Relaxed point defects in Al11O15N (P1)

Each is one defect in a periodic cell, named by the atoms that it adds and removes. Nearby atoms may have rearranged, and its site needn't be the most stable one. Unless it was free, the lattice is the bulk crystal's, which may come from another functional.

Al in place of one N atom (Al45N3O60, charge -3, atomic moments summing to 0.5 μB), loosely relaxed in r2SCAN:
108
Lattice="5.4005 -5.6626 -7.8687 5.4472 5.6216 -7.8683 11.1605 -0.0006 0.0033" pbc="T T T"
O 11.121 -0.168 -13.905
O 16.658 -0.228 -13.893
Al 12.365 1.304 -13.86
O 13.691 -0.012 -13.808
Al 17.897 1.214 -13.807
O 19.239 -0.115 -13.735
Al 11.136 -1.692 -12.885
Al 16.587 -1.718 -12.855
O 12.492 1.348 -11.979
Al 8.315 2.652 -11.951
O 9.606 -1.588 -11.859
O 15.143 -1.316 -11.864
Al 8.321 -0.114 -11.917
Al 13.883 0.053 -11.924
O 18.044 1.284 -11.909
O 18.083 -1.609 -11.812
O 12.521 -1.275 -11.812
O 9.539 1.304 -11.803
O 15.108 1.425 -11.836
Al 11.043 1.317 -10.924
Al 16.564 1.346 -10.893
O 13.846 -2.548 -10.086
O 8.242 -2.844 -9.968
N 8.25 -0.232 -10.005
N 13.814 -0.068 -9.976
O 8.261 2.773 -9.973
O 13.848 2.791 -9.986
Al 12.456 4.1 -9.97
Al 6.878 -1.493 -9.95
Al 9.614 -1.496 -9.922
Al 12.461 -1.339 -9.922
Al 15.186 -1.306 -9.917
O 11.014 -0.159 -9.857
O 16.649 -0.146 -9.869
O 16.634 2.866 -9.876
Al 9.603 4.143 -9.899
O 11.044 -2.734 -9.788
O 16.575 -2.714 -9.772
O 11.039 2.773 -9.821
Al 8.266 -4.384 -9.014
Al 8.294 1.25 -8.974
Al 13.872 1.331 -8.93
Al 13.832 -3.919 -8.697
O 9.762 -4.325 -8.076
O 15.399 1.358 -8.079
O 6.795 4.134 -8.053
O 12.398 4.088 -8.07
O 15.478 -4.283 -7.978
O 6.769 -1.484 -8.044
O 9.714 -1.503 -7.969
O 12.228 -1.422 -7.992
O 15.392 -1.397 -7.952
O 6.792 1.349 -7.955
O 9.804 1.327 -8.046
Al 16.574 2.735 -7.968
O 9.751 4.091 -7.952
O 15.306 4.173 -8.026
O 6.812 -4.298 -7.906
Al 10.963 -2.964 -7.865
Al 5.451 -2.881 -7.851
Al 10.972 -0.05 -7.862
O 12.38 1.276 -7.884
Al 11.035 2.682 -7.894
O 12.266 -4.383 -7.8
Al 5.444 -0.002 -7.841
Al 11.004 5.546 -7.839
Al 5.456 5.568 -7.821
Al 13.81 -1.685 -7.033
Al 8.205 -1.465 -6.973
Al 8.245 4.223 -6.944
Al 13.832 4.156 -6.935
O 5.581 2.749 -6.247
O 11.362 2.678 -6.17
O 11.197 -2.991 -6.077
O 5.625 -2.923 -6.074
O 8.288 0.076 -6.139
O 8.195 -2.871 -5.962
O 13.733 -0.225 -5.951
O 5.708 -0.052 -6.034
Al 12.641 1.329 -5.975
Al 6.882 1.426 -5.965
O 13.923 2.704 -5.964
O 11.029 -0.053 -5.939
O 8.258 2.796 -5.948
O 13.74 -2.993 -5.836
Al 11.368 -1.615 -5.072
Al 5.61 -1.51 -5.047
Al 9.509 0.396 -4.878
O 6.668 2.092 -4.269
Al 8.434 -2.821 -4.165
O 12.836 1.305 -4.17
O 10.176 1.99 -4.205
O 9.874 -1.575 -4.119
Al 2.953 2.624 -4.122
Al 8.408 2.873 -4.109
O 4.135 -1.554 -3.999
Al 2.911 -0.038 -4.041
O 6.917 -1.754 -3.93
O 12.683 -1.586 -3.907
O 4.212 1.289 -3.844
Al 5.789 1.318 -2.921
Al 8.22 0.41 -2.77
Al 10.493 1.362 -2.543
Al 1.447 -1.427 -2.059
Al 9.708 -1.385 -2.123
N 2.815 -0.22 -2.121
O 5.527 -0.296 -1.902
O 11.234 -0.194 -1.922

O in place of one N atom (Al110N9O151, charge +1), relaxed in r2SCAN:
270
Lattice="-11.0274 -5.6212 7.8667 -5.3772 11.3047 7.8688 -5.69 11.2643 -7.8714" pbc="T T T"
Al -5.473 9.801 -5.073
O -4.065 7.025 -4.081
Al -8.24 8.383 -4.139
Al -8.222 11.281 -4.061
O -9.626 12.664 -4.082
Al -8.217 14.026 -4.143
O -9.624 9.772 -3.962
O -6.955 9.795 -4.02
O -6.992 12.675 -3.95
Al -5.532 7.018 -3.019
N -8.314 5.478 -2.152
N -8.29 11.128 -2.152
Al -4.087 4.226 -2.073
O -8.295 8.498 -2.13
Al -12.506 9.866 -2.069
Al -9.648 9.864 -2.07
Al -6.928 9.862 -2.066
O -8.264 14.144 -2.13
Al -9.623 15.508 -2.071
O -5.511 5.488 -2.01
O -11.074 8.545 -2.002
O -5.493 8.546 -2.002
O -11.068 11.133 -2.008
O -11.047 14.188 -2.002
Al -13.843 6.973 -1.133
Al -8.262 6.967 -1.131
Al -8.24 12.61 -1.13
O -1.189 1.389 -0.217
O -9.801 4.169 -0.18
O -4.222 4.172 -0.179
O -12.329 7.03 -0.224
O -6.745 7.024 -0.229
O -9.782 9.818 -0.173
O -12.302 12.671 -0.226
O -6.719 12.671 -0.232
O -9.751 15.459 -0.176
O -6.825 4.176 -0.126
O -15.332 7.023 -0.057
O -9.754 7.014 -0.06
O -4.172 7.015 -0.062
O -12.378 9.828 -0.126
O -6.8 9.829 -0.121
O -9.729 12.657 -0.059
O -12.356 15.47 -0.118
O -9.704 18.301 -0.061
Al -0.006 0.001 0.001
Al -5.564 2.748 -0.006
Al -11.146 5.644 -0.004
Al -5.56 5.64 -0.006
Al -11.125 8.392 -0.002
Al -5.545 8.39 -0.003
Al -11.119 11.284 -0.007
Al -5.539 11.279 -0.006
Al -11.101 14.034 -0.001
Al -11.094 16.926 -0.004
Al -11.078 19.678 -0.002
Al -13.918 4.213 0.933
Al -8.334 4.207 0.933
Al -2.755 4.206 0.932
Al -13.892 9.843 0.903
Al -8.31 9.846 0.93
Al -13.865 15.481 0.934
Al -8.286 15.491 0.932
O -5.351 -0.028 1.791
O -10.914 2.744 1.779
O -5.348 2.745 1.785
O -16.481 5.624 1.796
O -10.902 5.615 1.792
O -5.319 5.613 1.79
O -16.47 8.406 1.797
O -10.911 8.394 1.797
O -5.32 8.394 1.789
O -16.45 11.268 1.792
O -10.892 11.265 1.798
O -10.882 14.03 1.796
O -10.853 16.903 1.793
O -10.852 19.679 1.79
Al -9.628 1.368 1.876
Al -4.056 1.369 1.875
O -13.921 2.769 1.923
O -8.339 2.757 1.917
O -2.766 2.762 1.924
Al -15.191 7.016 1.87
Al -9.611 7.01 1.872
Al -4.031 7.012 1.872
O -13.902 8.425 1.932
O -8.327 8.406 1.926
O -13.883 11.268 1.933
Al -15.171 12.662 1.855
Al -9.587 12.655 1.869
O -13.874 14.035 1.934
O -8.296 14.047 1.923
Al -9.562 18.299 1.872
O -13.858 19.685 1.924
O -2.778 -0.022 1.97
O -13.906 5.635 1.972
O -8.327 5.622 1.969
O -2.745 5.622 1.972
O -8.313 11.261 1.972
O -13.865 16.896 1.975
O -8.275 16.909 1.968
Al -5.362 -1.463 2.802
Al -10.917 4.172 2.791
Al -5.337 4.175 2.794
Al -16.472 9.835 2.797
Al -10.892 9.826 2.795
Al -5.318 9.823 2.795
Al -16.458 15.468 2.794
Al -10.87 15.464 2.795
Al -13.686 2.767 3.727
Al -8.103 2.763 3.728
Al -13.658 8.403 3.721
Al -8.08 8.404 3.728
Al -13.648 11.292 3.726
Al -13.646 14.048 3.734
Al -8.058 14.052 3.728
Al -8.106 0.02 3.813
O -9.512 1.399 3.787
O -12.398 4.18 3.848
O -6.817 4.172 3.849
Al -13.662 5.662 3.807
Al -8.081 5.66 3.808
O -9.489 7.04 3.787
O -3.911 7.041 3.791
O -15.067 7.069 3.795
Al -19.228 11.306 3.804
Al -8.059 11.306 3.807
O -15.03 12.647 3.814
O -9.471 12.684 3.786
Al -13.618 16.945 3.809
O -15.026 18.321 3.788
O -6.845 -1.468 3.852
O -12.457 1.417 3.92
O -6.878 1.411 3.923
O -9.489 4.147 3.903
O -15.069 4.162 3.904
O -3.906 4.151 3.907
O -12.436 7.07 3.937
O -6.856 7.055 3.924
O -17.945 9.818 3.854
O -9.476 9.792 3.912
O -6.801 9.819 3.852
O -15.011 9.853 3.928
O -12.395 9.852 3.882
O -17.997 12.698 3.914
O -6.835 12.698 3.924
O -15.029 15.419 3.908
O -12.354 15.44 3.855
O -9.444 15.434 3.907
O -12.391 18.334 3.925
O -12.448 12.654 3.987
Al -16.546 7.026 4.844
Al -10.946 7.023 4.848
Al -16.53 12.689 4.845
Al -16.495 18.324 4.85
Al -10.98 1.398 4.851
Al -5.402 1.395 4.854
Al -5.378 7.039 4.854
Al -10.923 12.68 4.851
O -8.185 -2.761 5.74
N -13.758 -0.132 5.716
N -8.18 -0.136 5.721
O -13.738 2.886 5.737
O -8.157 2.879 5.738
N -13.736 5.517 5.715
N -8.156 5.506 5.717
O -8.138 8.522 5.741
O -13.711 8.571 5.748
O -13.708 11.141 5.746
N -19.284 11.152 5.716
N -8.142 11.153 5.719
O -13.703 14.144 5.738
O -19.275 14.166 5.736
O -8.115 14.165 5.74
N -19.275 16.795 5.715
Al -12.396 -1.396 5.804
Al -9.54 -1.398 5.794
Al -15.094 4.245 5.796
Al -12.373 4.246 5.804
Al -9.511 4.239 5.797
Al -6.791 4.244 5.805
Al -15.102 9.848 5.8
Al -12.307 9.843 5.803
Al -17.935 9.885 5.8
Al -9.483 9.88 5.796
Al -6.771 9.889 5.806
Al -17.914 15.533 5.801
Al -15.057 15.532 5.796
Al -12.322 15.532 5.803
O -10.966 -2.717 5.867
O -10.959 -0.129 5.861
O -10.94 2.925 5.868
O -16.515 5.511 5.859
O -10.933 5.509 5.864
O -5.351 5.511 5.864
O -16.491 8.565 5.856
O -10.913 8.557 5.862
O -5.339 8.569 5.87
O -10.945 11.143 5.853
O -16.449 11.157 5.852
O -16.476 14.208 5.864
O -10.898 14.202 5.866
O -16.472 16.796 5.861
Al -8.125 1.35 6.737
Al -13.707 1.352 6.737
Al -13.683 6.995 6.743
Al -8.1 6.988 6.74
Al -19.244 12.637 6.737
Al -8.078 12.636 6.741
Al -13.663 12.664 6.755
O -12.192 1.41 7.646
O -6.587 7.048 7.646
O -12.166 7.057 7.637
O -17.716 12.688 7.629
O -12.149 12.667 7.617
O -9.674 -1.445 7.69
O -15.225 4.201 7.689
O -12.247 4.212 7.749
O -9.643 4.194 7.696
O -9.631 9.838 7.69
O -17.791 9.851 7.74
O -15.172 9.858 7.668
O -12.243 9.862 7.72
O -20.761 15.487 7.692
O -17.783 15.494 7.747
O -12.27 -1.431 7.752
O -9.62 1.398 7.806
O -15.175 7.047 7.801
O -9.595 7.036 7.809
O -6.647 9.852 7.752
O -15.139 12.659 7.785
O -9.581 12.672 7.802
Al -11.017 -2.869 7.87
Al -11.011 0.022 7.86
Al -10.993 2.773 7.866
Al -10.983 5.66 7.864
Al -16.553 8.406 7.869
Al -10.96 8.407 7.873
Al -16.546 11.304 7.867
Al -10.95 11.295 7.869
Al -16.53 14.06 7.861
Al -13.76 4.225 8.801
Al -13.731 9.862 8.817
Al -8.154 9.864 8.804
O -16.311 8.426 9.65
O -10.761 2.772 9.664
O -16.326 5.643 9.657
O -10.748 5.641 9.661
Al -15.033 7.031 9.742
Al -9.454 7.029 9.744
O -10.747 8.418 9.658
O -16.29 11.278 9.653
O -13.767 2.782 9.793
O -13.752 5.644 9.837
O -13.737 8.419 9.795
O -13.721 11.286 9.838
Al -16.32 9.846 10.668
Al -13.538 2.787 11.597
Al -13.507 8.424 11.603
O -12.247 4.195 11.721
Al -13.512 5.683 11.677
O -14.917 7.065 11.655
O -17.8 9.84 11.718
Al -19.064 11.33 11.675
O -14.918 4.174 11.774
O -12.282 7.074 11.792
O -14.89 9.816 11.773
Al -16.384 7.061 12.719
Al -14.943 4.267 13.667
O -16.364 5.536 13.732

N in place of one O atom (Al110N11O149, charge -1), relaxed in r2SCAN:
270
Lattice="-11.0274 -5.6212 7.8667 -5.3772 11.3047 7.8688 -5.69 11.2643 -7.8714" pbc="T T T"
Al -5.475 9.803 -5.072
O -4.07 7.024 -4.079
Al -8.242 8.389 -4.138
Al -8.221 11.285 -4.06
O -9.62 12.672 -4.076
Al -8.22 14.03 -4.137
O -9.626 9.774 -3.961
O -6.951 9.798 -4.012
O -6.992 12.679 -3.941
Al -5.534 7.021 -3.014
N -8.274 16.774 -2.153
Al -4.094 4.224 -2.072
N -8.312 5.487 -2.148
N -2.736 5.49 -2.148
O -8.293 8.504 -2.126
Al -12.51 9.868 -2.067
Al -9.649 9.868 -2.075
Al -6.928 9.871 -2.062
N -8.291 11.133 -2.149
O -8.277 14.148 -2.129
Al -9.63 15.51 -2.073
O -5.511 5.496 -2.006
O -11.075 8.547 -2.002
O -5.493 8.55 -1.999
O -11.071 11.136 -2.008
O -11.055 14.19 -2.004
Al -13.842 6.971 -1.129
Al -8.26 6.972 -1.129
Al -8.238 12.617 -1.13
O -1.193 1.385 -0.226
O -9.801 4.176 -0.176
O -4.221 4.184 -0.176
O -12.325 7.03 -0.226
O -6.744 7.033 -0.226
O -9.779 9.821 -0.179
O -12.304 12.672 -0.227
O -6.723 12.675 -0.226
O -9.761 15.465 -0.177
O -6.821 4.196 -0.118
O -15.335 7.016 -0.064
O -9.752 7.017 -0.062
O -4.172 7.02 -0.059
O -12.382 9.831 -0.119
O -6.8 9.833 -0.119
O -9.731 12.661 -0.063
O -12.359 15.475 -0.122
O -9.706 18.301 -0.061
Al -5.561 2.747 -0.003
Al -11.14 5.642 -0.007
Al -5.563 5.643 -0.004
Al -11.125 8.395 -0.001
Al -5.544 8.398 -0.002
Al -11.12 11.285 -0.004
Al -5.538 11.291 -0.004
Al -11.104 14.037 -0.005
Al -11.099 16.93 -0.006
Al -11.08 19.677 -0.003
Al -13.914 4.206 0.932
Al -8.331 4.2 0.931
Al -2.757 4.207 0.935
Al -13.894 9.846 0.934
Al -8.312 9.85 0.934
Al -13.87 15.495 0.931
Al -8.294 15.494 0.933
O -5.326 0 1.83
O -10.927 2.754 1.791
O -5.338 2.762 1.792
O -16.482 5.617 1.788
O -10.9 5.62 1.79
O -5.322 5.624 1.794
O -16.486 8.394 1.787
O -10.894 8.399 1.79
O -5.317 8.398 1.79
O -16.466 11.262 1.789
O -10.877 11.261 1.793
O -10.878 14.04 1.787
O -10.858 16.905 1.792
O -10.852 19.68 1.79
Al -9.644 1.363 1.879
Al -4.049 1.368 1.868
O -13.925 2.764 1.926
O -8.352 2.763 1.931
O -2.762 2.767 1.93
Al -15.193 7.015 1.87
Al -9.607 7.015 1.872
Al -4.031 7.017 1.873
O -13.905 8.405 1.927
O -8.314 8.405 1.92
Al -15.172 12.657 1.868
Al -9.588 12.656 1.872
O -13.882 14.053 1.921
O -8.303 14.053 1.924
Al -9.567 18.298 1.872
O -13.835 19.69 1.93
O -2.755 -0.017 1.977
O -13.91 5.622 1.969
O -8.327 5.619 1.966
O -2.751 5.625 1.972
O -13.89 11.269 1.963
O -8.302 11.271 1.965
O -13.856 16.908 1.972
O -8.288 16.91 1.973
Al -5.371 -1.463 2.79
Al -10.921 4.183 2.796
Al -5.343 4.186 2.798
Al -16.484 9.823 2.792
Al -10.9 9.824 2.807
Al -5.316 9.825 2.797
Al -16.454 15.463 2.795
Al -10.877 15.466 2.796
Al -13.69 2.769 3.731
Al -8.113 2.766 3.733
Al -13.661 8.416 3.741
Al -8.086 8.41 3.731
Al -13.644 14.049 3.729
Al -8.062 14.049 3.729
Al -8.12 0.021 3.815
O -9.525 1.412 3.803
O -12.403 4.175 3.85
Al -13.666 5.668 3.81
Al -8.089 5.668 3.807
O -15.077 7.037 3.779
O -9.488 7.038 3.78
O -3.914 7.046 3.79
O -17.967 9.822 3.847
O -12.386 9.823 3.843
O -6.793 9.818 3.85
Al -19.226 11.309 3.806
Al -13.635 11.304 3.804
Al -8.068 11.304 3.809
O -15.056 12.695 3.774
O -9.467 12.694 3.781
Al -13.62 16.95 3.811
O -15.019 18.323 3.795
O -6.851 -1.468 3.857
O -12.466 1.416 3.927
O -6.889 1.416 3.933
O -15.075 4.151 3.906
O -9.493 4.156 3.907
O -6.824 4.178 3.853
O -3.916 4.157 3.908
O -12.438 7.052 3.916
O -6.855 7.055 3.918
O -15.063 9.795 3.897
O -9.454 9.799 3.897
O -17.996 12.7 3.922
O -12.414 12.709 3.91
O -6.837 12.699 3.922
O -15.026 15.439 3.906
O -9.447 15.442 3.905
O -12.356 15.464 3.851
O -12.39 18.343 3.93
Al -5.403 1.397 4.847
Al -16.538 7.044 4.848
Al -10.958 7.046 4.848
Al -16.513 12.68 4.846
Al -10.937 12.682 4.845
Al -16.492 18.324 4.846
Al -10.99 1.399 4.858
Al -5.382 7.041 4.852
O -8.188 -2.76 5.747
N -8.185 -0.134 5.724
O -13.743 2.884 5.74
O -8.164 2.885 5.743
N -13.741 5.516 5.719
N -8.158 5.513 5.718
O -13.75 8.513 5.709
O -8.125 8.523 5.73
N -13.741 11.17 5.688
N -8.129 11.151 5.713
O -19.274 14.165 5.737
O -13.696 14.167 5.738
O -8.118 14.165 5.742
N -19.27 16.791 5.72
Al -12.404 -1.398 5.803
Al -9.545 -1.398 5.805
Al -9.518 4.25 5.798
Al -6.798 4.249 5.805
Al -15.095 4.252 5.797
Al -12.376 4.255 5.806
O -10.89 8.556 5.834
Al -17.935 9.891 5.803
Al -15.076 9.89 5.796
Al -9.504 9.891 5.81
Al -6.775 9.886 5.807
O -10.897 11.172 5.824
Al -17.907 15.529 5.804
Al -15.047 15.526 5.797
Al -12.327 15.526 5.807
O -10.972 -2.718 5.874
O -10.966 -0.129 5.867
O -10.946 2.927 5.87
O -16.517 5.516 5.86
O -10.934 5.509 5.853
O -5.358 5.514 5.863
O -16.512 8.569 5.862
O -5.334 8.566 5.869
Al -12.365 9.905 5.88
O -16.506 11.158 5.856
O -16.476 14.209 5.865
O -10.892 14.218 5.86
O -16.468 16.797 5.861
Al -13.71 1.353 6.738
Al -8.131 1.352 6.741
Al -13.682 7.008 6.74
Al -8.116 7.001 6.742
Al -19.241 12.635 6.736
Al -13.661 12.624 6.742
Al -8.095 12.627 6.744
O -12.195 1.408 7.642
O -12.17 7.017 7.644
O -6.591 7.05 7.642
O -17.728 12.692 7.642
O -12.151 12.728 7.643
O -12.276 -1.433 7.749
O -9.673 -1.445 7.697
O -15.225 4.201 7.692
O -12.247 4.206 7.748
O -9.645 4.196 7.692
O -15.238 9.846 7.694
O -9.578 9.837 7.694
O -17.824 9.855 7.744
O -20.756 15.479 7.692
O -17.78 15.493 7.749
O -9.623 1.396 7.807
O -15.182 7.042 7.81
O -9.595 7.03 7.817
O -6.635 9.85 7.752
N -12.237 9.857 7.752
O -15.159 12.678 7.812
O -9.575 12.687 7.815
Al -11.022 -2.873 7.868
Al -11.013 0.021 7.864
Al -10.995 2.774 7.866
Al -10.977 5.67 7.864
Al -16.552 8.425 7.867
Al -11.032 8.449 7.894
Al -16.545 11.298 7.865
Al -11.033 11.273 7.902
Al -5.385 11.303 7.865
Al -16.524 14.052 7.866
Al -13.755 4.233 8.8
Al -13.711 9.867 8.795
Al -8.153 9.869 8.805
O -10.771 2.773 9.658
O -16.328 5.641 9.66
O -10.738 5.633 9.664
Al -15.044 7.042 9.748
Al -9.446 7.038 9.736
O -16.348 8.411 9.662
O -10.722 8.393 9.691
O -16.33 11.288 9.668
O -13.769 2.789 9.793
O -13.76 5.643 9.847
O -13.784 8.425 9.822
O -13.769 11.285 9.871
Al -16.32 9.843 10.661
Al -13.532 2.787 11.598
Al -13.52 8.428 11.605
O -12.246 4.195 11.723
Al -13.515 5.685 11.682
O -14.926 7.054 11.673
O -17.804 9.839 11.72
Al -19.068 11.325 11.678
O -14.916 4.171 11.778
O -12.288 7.077 11.803
O -14.909 9.812 11.795
Al -16.393 7.058 12.726
Al -14.939 4.264 13.669
O -16.358 5.531 13.733
